Relaxed surfaces of Ba4LaB3O9Te (C2221)

Miller indices refer to the conventional cell with roughly a = 10.5 Å, b = 14.9 Å, c = 8.1 Å. A slab's termination, or an adsorbate's site, needn't be the most stable one. Unless it was free, the lattice is the bulk crystal's, which may come from another functional.

A (010) slab (12 B, 16 Ba, 4 La, 36 O and 4 Te atoms), relaxed in r2SCAN+rVV10 with the first 28 atoms held:
72
Lattice="8.4248 0 0 0 10.4935 0 0 0 29.7308" pbc="T T F"
O 4.335 1.944 12.185
O 8.302 8.55 12.185
O 5.33 4.1 12.531
O 7.307 6.393 12.531
Ba 2.106 0 12.821
La 6.319 0 12.812
Ba 7.724 3.74 13.173
Ba 4.913 6.753 13.173
Te 2.106 5.247 13.565
O 7.186 1.67 14.803
O 5.451 8.823 14.803
O 4.212 0.33 14.865
B 0 1.052 14.865
O 1.239 1.67 14.927
Ba 4.212 2.861 14.865
Ba 0 7.633 14.865
O 2.974 8.823 14.927
B 4.212 9.442 14.865
O 0 10.164 14.865
Te 6.319 5.247 16.166
Ba 0.7 3.74 16.558
Ba 3.512 6.753 16.558
La 2.106 0 16.919
Ba 6.319 0 16.91
O 3.095 4.1 17.2
O 1.118 6.393 17.2
O 4.09 1.944 17.545
O 0.123 8.55 17.545
B 3.949 4.424 7.802
O 4.958 5.19 7.765
O 2.967 3.654 7.945
Ba 4.192 7.789 7.947
Te 6.388 10.404 8.373
O 2.139 6.635 8.618
Ba 3.624 1.42 9.477
Ba 0.731 8.934 9.487
O 3.252 9.238 10.046
La 1.935 5.124 10.074
Ba 6.345 5.145 10.129
O 1.282 1.148 10.43
O 4.632 7.298 10.523
O 0.141 3.325 10.595
O 4.018 3.761 10.598
O 0.093 6.729 10.57
B 4.168 8.575 10.825
B 0.292 1.964 10.893
B 4.528 3.259 11.79
B 8.06 7.242 11.776
O 7.897 1.42 11.916
O 4.571 9.18 12.023
O 0.359 1.314 17.708
O 3.685 9.074 17.814
B 0.315 7.234 17.941
B 3.848 3.252 17.955
B 4.504 8.53 18.838
B 8.38 1.918 18.906
O 8.231 6.733 19.133
O 4.353 7.168 19.136
O 0.419 3.195 19.208
O 4.305 3.764 19.161
O 5.495 9.345 19.3
Ba 2.132 5.348 19.602
O 7.464 1.256 19.685
La 6.148 5.37 19.657
Ba 4.943 1.559 20.244
Ba 7.836 9.073 20.254
O 6.351 3.859 21.112
Te 2.176 0.09 21.358
Ba 8.404 2.705 21.784
O 7.179 6.84 21.786
B 8.161 6.069 21.929
O 0.746 5.303 21.966

A (010) slab (18 B, 24 Ba, 6 La, 54 O and 6 Te atoms), relaxed in r2SCAN+rVV10 with the first 46 atoms held:
108
Lattice="8.4248 0 0 0 10.4935 0 0 0 36.6963" pbc="T T F"
O 7.186 1.67 14.803
O 5.451 8.823 14.803
O 4.212 0.33 14.865
B 0 1.052 14.865
O 1.239 1.67 14.927
Ba 4.212 2.861 14.865
Ba 0 7.633 14.865
O 2.974 8.823 14.927
B 4.212 9.442 14.865
O 0 10.164 14.865
Te 6.319 5.247 16.166
Ba 0.7 3.74 16.558
Ba 3.512 6.753 16.558
La 2.106 0 16.919
Ba 6.319 0 16.91
O 3.095 4.1 17.2
O 1.118 6.393 17.2
O 4.09 1.944 17.545
O 0.123 8.55 17.545
O 0.355 1.414 17.674
O 3.857 9.08 17.674
B 3.935 3.287 17.901
B 0.277 7.206 17.901
B 8.148 1.959 18.796
B 4.49 8.534 18.796
O 4.568 3.833 19.022
O 8.07 6.66 19.022
O 8.302 3.303 19.151
O 4.335 7.191 19.151
O 7.307 1.147 19.496
O 5.33 9.347 19.496
Ba 2.106 5.247 19.786
La 6.319 5.247 19.778
Ba 4.913 1.506 20.138
Ba 7.724 8.987 20.138
Te 2.106 0 20.53
Ba 0 2.386 21.831
O 5.451 3.576 21.769
B 4.212 4.195 21.831
O 0 4.917 21.831
O 4.212 5.576 21.831
B 0 6.298 21.831
O 7.186 6.917 21.769
Ba 4.212 8.108 21.831
O 2.974 3.576 21.893
O 1.239 6.917 21.893
B 3.854 4.416 7.812
O 4.865 5.18 7.783
Ba 4.087 7.769 7.95
O 2.871 3.647 7.951
Te 6.357 10.332 8.201
O 2.035 6.625 8.713
Ba 3.628 1.383 9.395
Ba 0.626 8.896 9.549
La 1.845 5.066 10.113
Ba 6.261 5.115 10.137
O 3.194 9.249 10.05
O 1.285 1.202 10.394
O 4.631 7.343 10.511
O 0.053 3.325 10.585
O 3.954 3.692 10.591
O 8.371 6.688 10.654
B 4.145 8.61 10.813
B 0.268 1.971 10.876
B 4.503 3.193 11.768
B 7.897 7.223 11.841
O 7.919 1.395 11.912
O 4.547 9.228 12.004
O 8.019 8.584 12.149
O 4.353 1.864 12.151
O 5.298 4.051 12.498
Ba 2.182 0.101 12.742
O 7.265 6.368 12.703
La 6.353 10.476 12.847
Ba 4.862 6.836 13.148
Ba 7.697 3.697 13.201
Te 2.097 5.239 13.556
Te 6.309 0.007 23.14
Ba 3.484 1.55 23.495
Ba 0.649 8.904 23.548
La 2.14 5.264 23.85
Ba 6.394 5.146 23.955
O 3.053 9.373 23.993
O 1.085 1.196 24.198
O 0.141 3.383 24.546
O 3.806 7.157 24.548
O 0.335 6.512 24.692
O 3.706 3.852 24.784
B 0.291 2.053 24.928
B 3.685 8.517 24.855
B 4.481 3.276 25.82
B 8.357 7.13 25.883
O 4.159 9.052 26.042
O 8.167 1.555 26.105
O 4.266 1.922 26.111
O 0.418 8.398 26.185
O 5.498 4.045 26.303
Ba 2.049 0.132 26.56
La 6.057 0.181 26.584
O 7.407 6.491 26.646
Ba 4.838 6.844 27.147
Ba 7.84 3.864 27.301
O 6.248 9.115 27.984
Te 2.145 5.409 28.495
O 7.084 1.6 28.745
Ba 8.299 7.971 28.747
O 0.652 0.067 28.913
B 8.067 0.831 28.884
